Relaxed structures from a DFT study of the reaction O-SiMe3* + O3 → O-SiMe2(OOOMe)* (oxidant's insertion; following O-H* + SiMe3(NMe2) → O-SiMe3* + HNMe2; the grafted Si is bonded to one O of the surface) on α-cristobalite SiO2(101) with 4.9 single silanols per nm²

They can include metastable forms and reference structures, such as a clean host or a free molecule. Learned potentials proposed many of the starting structures, and made any amorphous part.

A slab (C3H24O67Si33), relaxed in r2SCAN+rVV10 with the first 40 atoms held:
127
Lattice="12.8567 0 0 -2.0524 12.6918 0 0 0 27.5" pbc="T T F"
H 7.08 2.814 6
H 3.353 5.987 6
H -0.375 9.16 6
H 8.755 12.333 6
H 1.73 0.184 6.474
H 10.859 3.357 6.474
H 7.132 6.53 6.474
H 3.405 9.703 6.474
O 5.86 1.102 7.332
O 2.133 4.275 7.332
O 11.262 7.448 7.332
O 7.535 10.621 7.332
Si 6.589 2.542 7.355
Si 2.862 5.715 7.355
Si -0.866 8.888 7.355
Si 8.264 12.061 7.355
Si 2.254 0.294 7.843
O 9.266 0.518 7.774
Si 11.383 3.467 7.843
O 5.539 3.691 7.774
Si 7.656 6.64 7.843
O 1.812 6.864 7.774
Si 3.929 9.813 7.843
O 10.942 10.037 7.774
O 0 2.816 7.898
O 9.129 5.989 7.898
O 5.402 9.162 7.898
O 1.675 12.335 7.898
Si 5.232 0.017 8.345
O 2.383 1.84 8.29
Si 1.505 3.19 8.345
O 11.512 5.013 8.29
Si 10.634 6.363 8.345
O 7.785 8.186 8.29
Si 6.907 9.536 8.345
O 4.058 11.358 8.29
O 7.806 2.577 8.414
O 4.078 5.75 8.414
O 0.351 8.923 8.414
O 9.48 12.096 8.414
Si 10.774 11.238 8.848
Si 9.108 1.72 8.853
O 10.408 2.677 8.863
Si 5.378 4.893 8.855
O 6.68 5.848 8.863
Si 1.649 8.066 8.854
O 2.953 9.019 8.865
O -0.773 12.187 8.866
O 5.254 0.617 9.844
O 1.532 3.831 9.823
O 10.672 7.011 9.819
O 6.924 10.177 9.824
O 10.521 10.666 10.335
O 8.941 1.152 10.355
O 5.194 4.329 10.359
O 1.448 7.501 10.356
O 0.139 2.116 11.237
O 9.212 5.334 11.209
O 5.476 8.516 11.247
Si 4.622 0.384 11.31
Si 0.879 3.556 11.266
Si 9.997 6.749 11.254
Si 6.266 9.932 11.273
O 1.763 11.672 11.328
O 3.615 1.609 11.631
O -0.169 4.735 11.613
O 8.974 7.947 11.593
O 5.257 11.141 11.623
Si 9.426 1.371 11.886
Si 5.678 4.539 11.893
Si 1.924 7.681 11.893
Si 11.048 10.828 11.854
O -0.342 10.173 11.976
O 10.898 0.758 12.136
O 7.152 3.931 12.13
O 3.403 7.079 12.107
O 9.542 2.938 12.26
O 5.786 6.104 12.28
O 2.018 9.232 12.334
O -1.656 12.381 12.276
O 5.783 0.403 12.433
Si 12.454 1.09 12.379
O 2.046 3.601 12.386
Si 8.699 4.308 12.362
O 11.156 6.752 12.384
Si 4.94 7.476 12.375
O 7.436 9.935 12.388
Si 1.161 10.605 12.388
Si -0.392 5.873 12.745
Si 8.744 9.06 12.749
O 8.371 0.606 12.833
Si 3.37 2.747 12.755
O 4.635 3.749 12.845
O 0.89 6.855 12.83
O 10.023 10.049 12.836
Si 5.08 12.262 12.789
O -0.159 1.776 13.839
O 8.924 5.019 13.814
O 5.097 8.168 13.843
O 1.228 11.259 13.859
H 0.758 1.766 14.152
O 3.004 2.049 14.183
H 9.825 4.967 14.163
O -0.75 5.17 14.171
H 5.994 8.211 14.201
O 8.41 8.325 14.162
O 4.968 11.57 14.245
H -0.381 4.296 14.338
H 8.71 7.415 14.268
H 4.711 10.643 14.282
H 3.447 1.221 14.392
H 0.004 8.534 14.589
H -1.312 9.648 14.981
C -0.323 9.304 15.292
Si 0.915 10.692 15.403
H 2.94 9.278 15.516
H -0.672 12.523 15.887
C 2.513 10.079 16.126
H 3.25 10.881 16.202
H -0.42 8.822 16.269
C 0.234 12.133 16.359
H 3.004 0.26 16.456
H 2.35 9.677 17.129
H -0.035 11.815 17.368
O 10.468 10.043 17.804
O 11.026 9.276 18.639
O -0.579 9.409 18.804

A slab (C3H24O67Si33), relaxed in r2SCAN+rVV10 with the first 40 atoms held:
127
Lattice="12.8567 0 0 -2.0524 12.6918 0 0 0 27.5" pbc="T T F"
H 7.08 2.814 6
H 3.353 5.987 6
H -0.375 9.16 6
H 8.755 12.333 6
H 1.73 0.184 6.474
H 10.859 3.357 6.474
H 7.132 6.53 6.474
H 3.405 9.703 6.474
O 5.86 1.102 7.332
O 2.133 4.275 7.332
O 11.262 7.448 7.332
O 7.535 10.621 7.332
Si 6.589 2.542 7.355
Si 2.862 5.715 7.355
Si -0.866 8.888 7.355
Si 8.264 12.061 7.355
Si 2.254 0.294 7.843
O 9.266 0.518 7.774
Si 11.383 3.467 7.843
O 5.539 3.691 7.774
Si 7.656 6.64 7.843
O 1.812 6.864 7.774
Si 3.929 9.813 7.843
O 10.942 10.037 7.774
O 0 2.816 7.898
O 9.129 5.989 7.898
O 5.402 9.162 7.898
O 1.675 12.335 7.898
Si 5.232 0.017 8.345
O 2.383 1.84 8.29
Si 1.505 3.19 8.345
O 11.512 5.013 8.29
Si 10.634 6.363 8.345
O 7.785 8.186 8.29
Si 6.907 9.536 8.345
O 4.058 11.358 8.29
O 7.806 2.577 8.414
O 4.078 5.75 8.414
O 0.351 8.923 8.414
O 9.48 12.096 8.414
Si 10.775 11.238 8.847
Si 9.108 1.72 8.853
O 10.408 2.678 8.863
Si 5.378 4.893 8.855
O 6.68 5.848 8.863
Si 1.649 8.066 8.854
O 2.953 9.02 8.865
O -0.774 12.188 8.866
O 5.253 0.621 9.843
O 1.528 3.831 9.824
O 10.668 7.011 9.819
O 6.926 10.179 9.823
O 10.523 10.659 10.331
O 8.942 1.15 10.354
O 5.194 4.328 10.359
O 1.452 7.499 10.355
O 0.128 2.129 11.247
O 9.212 5.336 11.214
O 5.47 8.521 11.24
Si 4.618 0.393 11.308
Si 0.875 3.565 11.27
Si 9.994 6.753 11.255
Si 6.263 9.935 11.269
O 1.752 11.685 11.325
O 3.616 1.621 11.631
O -0.164 4.752 11.619
O 8.969 7.95 11.595
O 5.255 11.146 11.616
Si 11.049 10.83 11.849
Si 9.425 1.369 11.887
Si 5.679 4.542 11.891
Si 1.927 7.69 11.891
O -0.342 10.174 11.98
O 10.895 0.756 12.142
O 7.151 3.933 12.132
O 3.404 7.084 12.116
O 9.541 2.937 12.257
O 5.789 6.108 12.271
O 2.026 9.244 12.318
O -1.654 12.385 12.258
O 5.78 0.406 12.432
Si 12.451 1.09 12.381
O 2.043 3.608 12.389
Si 8.7 4.308 12.364
O 11.153 6.763 12.385
Si 4.944 7.48 12.371
O 7.429 9.936 12.389
Si 1.161 10.612 12.385
Si -0.391 5.892 12.749
Si 8.741 9.066 12.748
O 8.367 0.606 12.832
Si 3.369 2.756 12.757
O 4.633 3.758 12.848
O 0.889 6.877 12.833
O 10.017 10.058 12.831
Si 5.075 12.262 12.785
O -0.155 1.754 13.849
O 8.926 5.012 13.819
O 5.116 8.173 13.837
O 1.239 11.257 13.859
H 0.765 1.756 14.149
O 3.001 2.061 14.186
H 9.828 4.962 14.165
O -0.754 5.202 14.179
H 6.016 8.21 14.187
O 8.407 8.339 14.165
O 4.955 11.56 14.236
H 8.727 7.437 14.285
H 4.741 10.622 14.258
H 3.465 1.251 14.419
H -0.33 4.366 14.396
H -0.178 8.603 14.648
H -1.351 9.874 15.005
H 2.901 9.101 15.297
C -0.412 9.423 15.333
Si 0.974 10.659 15.4
C 2.548 9.867 15.993
H 3.34 10.609 16.119
H -0.357 12.642 16.056
H -0.572 8.987 16.322
C 0.524 12.129 16.448
H 3.394 0.159 16.516
H 2.389 9.384 16.96
H 0.292 11.812 17.467
O 0.48 7.333 18.394
O 0.769 9.395 18.983
O 0.885 8.162 19.259

A slab (C3H24O67Si33), relaxed in r2SCAN+rVV10 with the first 40 atoms held:
127
Lattice="12.8567 0 0 -2.0524 12.6918 0 0 0 27.5" pbc="T T F"
H 7.08 2.814 6
H 3.353 5.987 6
H -0.375 9.16 6
H 8.755 12.333 6
H 1.73 0.184 6.474
H 10.859 3.357 6.474
H 7.132 6.53 6.474
H 3.405 9.703 6.474
O 5.86 1.102 7.332
O 2.133 4.275 7.332
O 11.262 7.448 7.332
O 7.535 10.621 7.332
Si 6.589 2.542 7.355
Si 2.862 5.715 7.355
Si -0.866 8.888 7.355
Si 8.264 12.061 7.355
Si 2.254 0.294 7.843
O 9.266 0.518 7.774
Si 11.383 3.467 7.843
O 5.539 3.691 7.774
Si 7.656 6.64 7.843
O 1.812 6.864 7.774
Si 3.929 9.813 7.843
O 10.942 10.037 7.774
O 0 2.816 7.898
O 9.129 5.989 7.898
O 5.402 9.162 7.898
O 1.675 12.335 7.898
Si 5.232 0.017 8.345
O 2.383 1.84 8.29
Si 1.505 3.19 8.345
O 11.512 5.013 8.29
Si 10.634 6.363 8.345
O 7.785 8.186 8.29
Si 6.907 9.536 8.345
O 4.058 11.358 8.29
O 7.806 2.577 8.414
O 4.078 5.75 8.414
O 0.351 8.923 8.414
O 9.48 12.096 8.414
Si 10.775 11.237 8.849
Si 9.108 1.719 8.854
O 10.408 2.677 8.863
Si 5.379 4.894 8.853
O 6.681 5.848 8.863
Si 1.65 8.065 8.854
O 2.953 9.02 8.864
O -0.775 12.188 8.866
O 5.255 0.63 9.84
O 1.529 3.823 9.828
O 10.666 7.01 9.82
O 6.927 10.179 9.823
O 10.524 10.66 10.334
O 8.935 1.152 10.355
O 5.194 4.334 10.358
O 1.457 7.491 10.353
O 9.211 5.332 11.214
O 5.461 8.522 11.232
Si 4.605 0.399 11.298
O 0.103 2.136 11.251
Si 0.866 3.564 11.271
Si 9.989 6.752 11.254
Si 6.256 9.935 11.264
O 1.731 11.695 11.285
O 3.611 1.632 11.623
O -0.161 4.764 11.609
O 8.959 7.946 11.59
O 5.248 11.144 11.61
Si 9.407 1.366 11.892
Si 5.673 4.551 11.892
Si 1.923 7.7 11.891
Si 11.04 10.831 11.857
O -0.351 10.18 11.999
O 10.877 0.752 12.15
O 7.144 3.94 12.138
O 3.398 7.096 12.137
O 9.525 2.933 12.267
O 5.783 6.117 12.274
O 2.026 9.261 12.286
O -1.671 12.389 12.261
O 5.759 0.4 12.43
Si 12.433 1.092 12.384
O 2.026 3.595 12.4
Si 8.693 4.309 12.367
O 11.146 6.765 12.385
Si 4.941 7.49 12.374
O 7.419 9.934 12.388
Si 1.161 10.626 12.363
Si -0.393 5.899 12.743
Si 8.731 9.061 12.744
O 8.344 0.601 12.831
Si 3.364 2.76 12.757
O 4.623 3.77 12.843
O 0.878 6.896 12.833
O 10.009 10.05 12.832
Si 5.052 12.255 12.781
O 8.922 5.02 13.819
O 5.141 8.196 13.833
O 1.27 11.294 13.819
O -0.174 1.759 13.851
H 0.741 1.739 14.163
O 3.023 2.065 14.191
H 9.824 4.97 14.165
O -0.75 5.191 14.167
H 6.046 8.196 14.176
O 8.393 8.325 14.157
H 4.852 10.577 14.234
O 4.899 11.54 14.225
H 8.7 7.417 14.265
H -0.352 4.334 14.352
H 3.579 1.332 14.472
H 1.287 8.394 15.157
H -1.278 10.011 15.157
H 2.865 9.166 15.322
Si 1.041 10.851 15.41
H -1.258 11.756 15.415
C 1.832 9.187 15.676
C -0.793 10.814 15.717
H 2.898 12.335 16.077
H 3.385 0.416 16.426
C 1.879 12.161 16.432
H 1.843 8.944 16.742
H -1.01 10.654 16.775
O -0.618 7.78 17.431
H 1.944 11.846 17.477
O -0.139 7.988 18.582
O 0.318 9.147 18.822

A slab (C3H24O67Si33), relaxed in r2SCAN+rVV10 with the first 40 atoms held:
127
Lattice="12.8567 0 0 -2.0524 12.6918 0 0 0 27.5" pbc="T T F"
H 7.08 2.814 6
H 3.353 5.987 6
H -0.375 9.16 6
H 8.755 12.333 6
H 1.73 0.184 6.474
H 10.859 3.357 6.474
H 7.132 6.53 6.474
H 3.405 9.703 6.474
O 5.86 1.102 7.332
O 2.133 4.275 7.332
O 11.262 7.448 7.332
O 7.535 10.621 7.332
Si 6.589 2.542 7.355
Si 2.862 5.715 7.355
Si -0.866 8.888 7.355
Si 8.264 12.061 7.355
Si 2.254 0.294 7.843
O 9.266 0.518 7.774
Si 11.383 3.467 7.843
O 5.539 3.691 7.774
Si 7.656 6.64 7.843
O 1.812 6.864 7.774
Si 3.929 9.813 7.843
O 10.942 10.037 7.774
O 0 2.816 7.898
O 9.129 5.989 7.898
O 5.402 9.162 7.898
O 1.675 12.335 7.898
Si 5.232 0.017 8.345
O 2.383 1.84 8.29
Si 1.505 3.19 8.345
O 11.512 5.013 8.29
Si 10.634 6.363 8.345
O 7.785 8.186 8.29
Si 6.907 9.536 8.345
O 4.058 11.358 8.29
O 7.806 2.577 8.414
O 4.078 5.75 8.414
O 0.351 8.923 8.414
O 9.48 12.096 8.414
Si 10.775 11.238 8.847
Si 9.109 1.721 8.852
O 10.408 2.678 8.863
Si 5.379 4.894 8.852
O 6.681 5.849 8.862
Si 1.649 8.065 8.852
O 2.952 9.02 8.864
O -0.774 12.187 8.867
O 5.234 0.617 9.847
O 1.537 3.829 9.824
O 10.673 7.01 9.82
O 6.925 10.179 9.825
O 1.449 7.483 10.345
O 10.522 10.66 10.333
O 8.945 1.154 10.355
O 5.205 4.325 10.354
O 0.152 2.106 11.236
O 9.228 5.325 11.213
O 5.482 8.52 11.248
Si 4.618 0.396 11.324
Si 0.887 3.549 11.269
Si 10.009 6.742 11.258
Si 6.278 9.93 11.278
O 1.764 11.683 11.363
O -0.169 4.723 11.614
O 8.982 7.935 11.604
O 5.269 11.134 11.645
O 3.63 1.628 11.67
Si 11.063 10.816 11.847
Si 9.448 1.368 11.882
Si 5.699 4.548 11.881
Si 1.941 7.662 11.877
O -0.331 10.153 11.96
O 10.917 0.748 12.122
O 7.165 3.92 12.124
O 3.421 7.054 12.083
O 9.56 2.932 12.264
O 5.826 6.114 12.253
O 2.041 9.216 12.301
O -1.636 12.368 12.27
O 5.807 0.414 12.42
Si 12.473 1.075 12.375
O 2.043 3.594 12.395
Si 8.712 4.3 12.363
O 11.172 6.748 12.384
Si 4.952 7.467 12.365
O 7.451 9.928 12.39
Si 1.17 10.58 12.39
Si -0.377 5.866 12.744
O 8.399 0.601 12.835
Si 3.386 2.78 12.784
O 4.644 3.793 12.843
O 0.912 6.839 12.821
Si 8.759 9.054 12.755
O 10.04 10.042 12.836
Si 5.097 12.274 12.786
O -0.148 1.749 13.841
O 8.928 5.008 13.819
O 5.083 8.138 13.843
O 1.23 11.174 13.881
H 0.757 1.711 14.181
O 3.046 2.145 14.238
H 9.828 4.958 14.171
O -0.73 5.171 14.175
H 5.978 8.229 14.196
O 8.435 8.33 14.175
H 8.715 7.413 14.273
O 4.981 11.639 14.272
H -0.339 4.31 14.354
H 4.549 10.785 14.365
H 3.739 1.646 14.693
O 6.427 2.142 14.77
H 0.252 8.313 14.787
H -1.18 9.35 14.759
C -0.252 9.139 15.294
Si 0.847 10.636 15.413
H 2.954 9.39 15.704
H -0.961 12.277 15.713
O 6.272 1.412 15.779
O 5.114 0.914 15.965
H -0.519 8.792 16.297
C 2.448 10.191 16.252
H 3.123 11.047 16.317
C -0.051 12.023 16.265
H 2.605 0.235 16.355
H 2.273 9.829 17.268
H -0.353 11.726 17.272

A slab (C3H24O64Si33), relaxed in r2SCAN+rVV10 with the first 40 atoms held:
124
Lattice="12.8567 0 0 -2.0524 12.6918 0 0 0 27.5" pbc="T T F"
H 7.08 2.814 6
H 3.353 5.987 6
H -0.375 9.16 6
H 8.755 12.333 6
H 1.73 0.184 6.474
H 10.859 3.357 6.474
H 7.132 6.53 6.474
H 3.405 9.703 6.474
O 5.86 1.102 7.332
O 2.133 4.275 7.332
O 11.262 7.448 7.332
O 7.535 10.621 7.332
Si 6.589 2.542 7.355
Si 2.862 5.715 7.355
Si -0.866 8.888 7.355
Si 8.264 12.061 7.355
Si 2.254 0.294 7.843
O 9.266 0.518 7.774
Si 11.383 3.467 7.843
O 5.539 3.691 7.774
Si 7.656 6.64 7.843
O 1.812 6.864 7.774
Si 3.929 9.813 7.843
O 10.942 10.037 7.774
O 0 2.816 7.898
O 9.129 5.989 7.898
O 5.402 9.162 7.898
O 1.675 12.335 7.898
Si 5.232 0.017 8.345
O 2.383 1.84 8.29
Si 1.505 3.19 8.345
O 11.512 5.013 8.29
Si 10.634 6.363 8.345
O 7.785 8.186 8.29
Si 6.907 9.536 8.345
O 4.058 11.358 8.29
O 7.806 2.577 8.414
O 4.078 5.75 8.414
O 0.351 8.923 8.414
O 9.48 12.096 8.414
Si 10.774 11.237 8.849
Si 9.108 1.719 8.854
O 10.408 2.677 8.863
Si 5.379 4.894 8.853
O 6.681 5.848 8.863
Si 1.65 8.065 8.854
O 2.953 9.02 8.864
O -0.775 12.188 8.866
O 5.255 0.629 9.84
O 1.526 3.823 9.829
O 10.667 7.011 9.82
O 6.927 10.181 9.822
O 10.524 10.657 10.333
O 8.937 1.152 10.356
O 5.193 4.334 10.358
O 1.46 7.491 10.353
O 9.209 5.334 11.212
O 5.459 8.526 11.23
Si 4.603 0.401 11.298
O 0.101 2.139 11.255
Si 0.865 3.567 11.273
Si 9.988 6.754 11.253
Si 6.256 9.939 11.263
O 1.725 11.7 11.289
O 3.612 1.638 11.62
O -0.161 4.768 11.613
O 8.959 7.949 11.588
O 5.248 11.149 11.607
Si 9.406 1.367 11.893
Si 5.673 4.553 11.891
Si 1.926 7.704 11.89
Si 11.038 10.831 11.855
O -0.353 10.178 11.999
O 7.144 3.942 12.138
O 3.4 7.1 12.141
O 10.876 0.754 12.155
O 9.525 2.935 12.265
O 5.785 6.12 12.271
O 2.027 9.265 12.283
O -1.672 12.389 12.256
O 5.756 0.402 12.431
Si 12.432 1.092 12.386
O 2.026 3.599 12.4
Si 8.693 4.311 12.366
O 11.144 6.768 12.385
Si 4.943 7.494 12.374
O 7.419 9.937 12.387
Si 1.158 10.628 12.364
Si -0.393 5.905 12.745
Si 8.729 9.063 12.744
O 8.34 0.605 12.831
Si 3.365 2.764 12.756
O 4.623 3.774 12.844
O 0.877 6.902 12.832
O 10.008 10.051 12.832
Si 5.05 12.256 12.78
O 8.922 5.024 13.817
O 5.152 8.198 13.832
O 1.261 11.292 13.822
O -0.17 1.751 13.856
H 0.747 1.735 14.163
O 3.022 2.067 14.189
H 9.823 4.971 14.166
O -0.748 5.206 14.173
H 6.056 8.187 14.176
O 8.392 8.326 14.156
H 4.88 10.577 14.236
O 4.89 11.54 14.223
H 8.7 7.418 14.264
H -0.334 4.36 14.373
H 3.582 1.338 14.473
H 1.331 8.409 15.122
H -1.26 10.008 15.158
H 2.894 9.182 15.384
Si 1.055 10.852 15.416
H -1.255 11.737 15.5
C 1.845 9.19 15.689
C -0.773 10.788 15.749
H 2.902 12.363 16.042
H 3.386 0.423 16.421
C 1.894 12.176 16.42
H 1.803 8.911 16.744
H -0.979 10.579 16.802
H 1.987 11.869 17.464

A slab (C3H24O67Si33), relaxed in r2SCAN+rVV10 with the first 40 atoms held:
127
Lattice="12.8567 0 0 -2.0524 12.6918 0 0 0 27.5" pbc="T T F"
H 7.08 2.814 6
H 3.353 5.987 6
H -0.375 9.16 6
H 8.755 12.333 6
H 1.73 0.184 6.474
H 10.859 3.357 6.474
H 7.132 6.53 6.474
H 3.405 9.703 6.474
O 5.86 1.102 7.332
O 2.133 4.275 7.332
O 11.262 7.448 7.332
O 7.535 10.621 7.332
Si 6.589 2.542 7.355
Si 2.862 5.715 7.355
Si -0.866 8.888 7.355
Si 8.264 12.061 7.355
Si 2.254 0.294 7.843
O 9.266 0.518 7.774
Si 11.383 3.467 7.843
O 5.539 3.691 7.774
Si 7.656 6.64 7.843
O 1.812 6.864 7.774
Si 3.929 9.813 7.843
O 10.942 10.037 7.774
O 0 2.816 7.898
O 9.129 5.989 7.898
O 5.402 9.162 7.898
O 1.675 12.335 7.898
Si 5.232 0.017 8.345
O 2.383 1.84 8.29
Si 1.505 3.19 8.345
O 11.512 5.013 8.29
Si 10.634 6.363 8.345
O 7.785 8.186 8.29
Si 6.907 9.536 8.345
O 4.058 11.358 8.29
O 7.806 2.577 8.414
O 4.078 5.75 8.414
O 0.351 8.923 8.414
O 9.48 12.096 8.414
Si 1.648 8.064 8.849
Si 10.777 11.238 8.849
Si 9.109 1.721 8.851
O 10.408 2.679 8.863
Si 5.378 4.892 8.853
O 6.679 5.848 8.863
O 2.951 9.019 8.866
O -0.774 12.19 8.866
O 5.233 0.629 9.845
O 1.531 3.851 9.811
O 10.669 7.017 9.817
O 6.927 10.159 9.833
O 1.435 7.471 10.336
O 10.55 10.666 10.341
O 8.95 1.154 10.354
O 5.203 4.313 10.352
O 0.132 2.148 11.228
O 9.192 5.368 11.215
Si 4.611 0.426 11.322
Si 0.87 3.588 11.251
Si 9.992 6.776 11.254
O 5.451 8.569 11.316
Si 6.277 9.963 11.296
O 1.751 11.713 11.352
O -0.18 4.768 11.59
O 8.983 7.984 11.595
O 5.313 11.213 11.615
O 3.614 1.652 11.663
Si 9.442 1.392 11.88
Si 5.687 4.554 11.881
Si 1.931 7.663 11.863
Si 11.067 10.853 11.861
O -0.327 10.194 12.026
O 10.911 0.778 12.142
O 7.154 3.933 12.144
O 3.399 7.034 12.071
O 9.561 2.965 12.231
O 5.807 6.125 12.223
O 2.049 9.227 12.247
O -1.634 12.413 12.253
O 5.789 0.436 12.43
Si 12.468 1.115 12.373
O 2.036 3.649 12.364
Si 8.702 4.324 12.357
O 11.148 6.77 12.388
Si 4.921 7.47 12.385
O 7.446 9.949 12.413
Si 1.198 10.592 12.375
Si -0.395 5.894 12.734
O 8.385 0.654 12.844
Si 3.356 2.81 12.773
O 0.883 6.883 12.825
Si 8.768 9.087 12.765
O 10.035 10.093 12.845
Si 5.089 12.308 12.792
O 4.642 3.791 12.853
O -0.134 1.796 13.833
O 8.926 5.009 13.823
O 4.993 8.047 13.897
O 1.335 11.166 13.879
H 0.784 1.786 14.144
H 9.838 4.994 14.148
O 2.964 2.191 14.218
O -0.743 5.179 14.158
H 8.656 7.403 14.234
O 8.505 8.354 14.189
H 5.803 8.474 14.195
O 5.001 11.579 14.225
H -0.361 4.309 14.319
H 3.676 1.754 14.718
H 4.193 11.578 14.757
H 6.668 2.144 15.09
H 1.221 8.262 15.101
H 2.923 8.728 15.091
O 5.084 0.973 15.425
Si 1.458 10.677 15.437
C 1.961 8.91 15.576
C 6.314 1.523 15.915
H -0.924 10.587 15.942
H 7.028 0.724 16.11
O 2.816 11.465 16.108
H -0.303 12.222 16.166
C -0.08 11.166 16.324
O 4.514 0.146 16.436
H 2.045 8.617 16.624
H 6.131 2.13 16.8
H -0.004 10.986 17.397

A slab (C3H24O67Si33), relaxed in r2SCAN+rVV10 with the first 40 atoms held:
127
Lattice="12.8567 0 0 -2.0524 12.6918 0 0 0 27.5" pbc="T T F"
H 7.08 2.814 6
H 3.353 5.987 6
H -0.375 9.16 6
H 8.755 12.333 6
H 1.73 0.184 6.474
H 10.859 3.357 6.474
H 7.132 6.53 6.474
H 3.405 9.703 6.474
O 5.86 1.102 7.332
O 2.133 4.275 7.332
O 11.262 7.448 7.332
O 7.535 10.621 7.332
Si 6.589 2.542 7.355
Si 2.862 5.715 7.355
Si -0.866 8.888 7.355
Si 8.264 12.061 7.355
Si 2.254 0.294 7.843
O 9.266 0.518 7.774
Si 11.383 3.467 7.843
O 5.539 3.691 7.774
Si 7.656 6.64 7.843
O 1.812 6.864 7.774
Si 3.929 9.813 7.843
O 10.942 10.037 7.774
O 0 2.816 7.898
O 9.129 5.989 7.898
O 5.402 9.162 7.898
O 1.675 12.335 7.898
Si 5.232 0.017 8.345
O 2.383 1.84 8.29
Si 1.505 3.19 8.345
O 11.512 5.013 8.29
Si 10.634 6.363 8.345
O 7.785 8.186 8.29
Si 6.907 9.536 8.345
O 4.058 11.358 8.29
O 7.806 2.577 8.414
O 4.078 5.75 8.414
O 0.351 8.923 8.414
O 9.48 12.096 8.414
Si 10.774 11.235 8.846
Si 9.106 1.72 8.851
O 10.409 2.674 8.865
Si 5.38 4.894 8.854
O 6.682 5.849 8.863
Si 1.65 8.066 8.854
O 2.953 9.021 8.864
O -0.777 12.189 8.867
O 5.23 0.627 9.845
O 1.527 3.819 9.829
O 10.676 7.015 9.819
O 6.952 10.184 9.818
O 8.913 1.153 10.35
O 10.523 10.627 10.319
O 5.207 4.338 10.361
O 1.465 7.501 10.358
O 9.275 5.306 11.216
O 5.48 8.523 11.21
Si 4.607 0.421 11.323
O 0.097 2.19 11.318
Si 0.897 3.596 11.292
Si 10.017 6.744 11.258
Si 6.276 9.934 11.254
O 1.716 11.726 11.337
O -0.119 4.81 11.62
O 8.964 7.919 11.599
O 5.267 11.141 11.59
O 3.631 1.66 11.675
Si 11.05 10.813 11.834
Si 9.421 1.34 11.876
Si 5.712 4.561 11.886
Si 1.95 7.719 11.888
O -0.342 10.158 11.978
O 10.89 0.699 12.072
O 7.185 3.947 12.113
O 3.423 7.106 12.125
O -1.655 12.379 12.193
O 9.554 2.901 12.275
O 5.825 6.13 12.26
O 2.058 9.281 12.282
O 5.795 0.4 12.419
Si 12.437 1.069 12.362
O 2.072 3.635 12.396
Si 8.736 4.288 12.364
O 11.171 6.789 12.392
Si 4.968 7.493 12.356
O 7.432 9.923 12.388
Si 1.154 10.621 12.376
Si 8.746 9.049 12.738
O 8.381 0.57 12.838
Si 3.409 2.806 12.804
Si -0.36 5.938 12.756
O 10.018 10.046 12.822
Si 5.072 12.242 12.768
O 4.677 3.802 12.861
O 0.908 6.936 12.851
O 8.959 4.998 13.818
O 5.168 8.208 13.813
O -0.145 1.669 13.853
O 1.209 11.238 13.859
H 9.86 4.948 14.168
O -0.716 5.24 14.186
H 6.066 8.18 14.169
O 8.419 8.335 14.166
H 4.915 10.526 14.177
O 4.92 11.49 14.197
O 3.217 2.189 14.288
H 8.723 7.426 14.277
H 2.363 1.773 14.447
H -0.211 4.461 14.44
H -0.119 0.977 14.539
H 8.972 11.478 15.141
H 1.303 8.388 15.198
H 2.947 9.019 15.202
O 10.9 12.005 15.271
Si 1.311 10.839 15.448
C 1.962 9.122 15.663
C 9.792 11.298 15.838
H 10.013 10.233 15.884
H 3.272 12.156 16.022
H 3.879 0.464 16.082
O -0.252 10.666 16.08
O -0.874 11.972 16.201
C 2.224 12.171 16.329
H 2.056 8.872 16.721
H 9.553 11.702 16.822
H 2.172 12.031 17.411
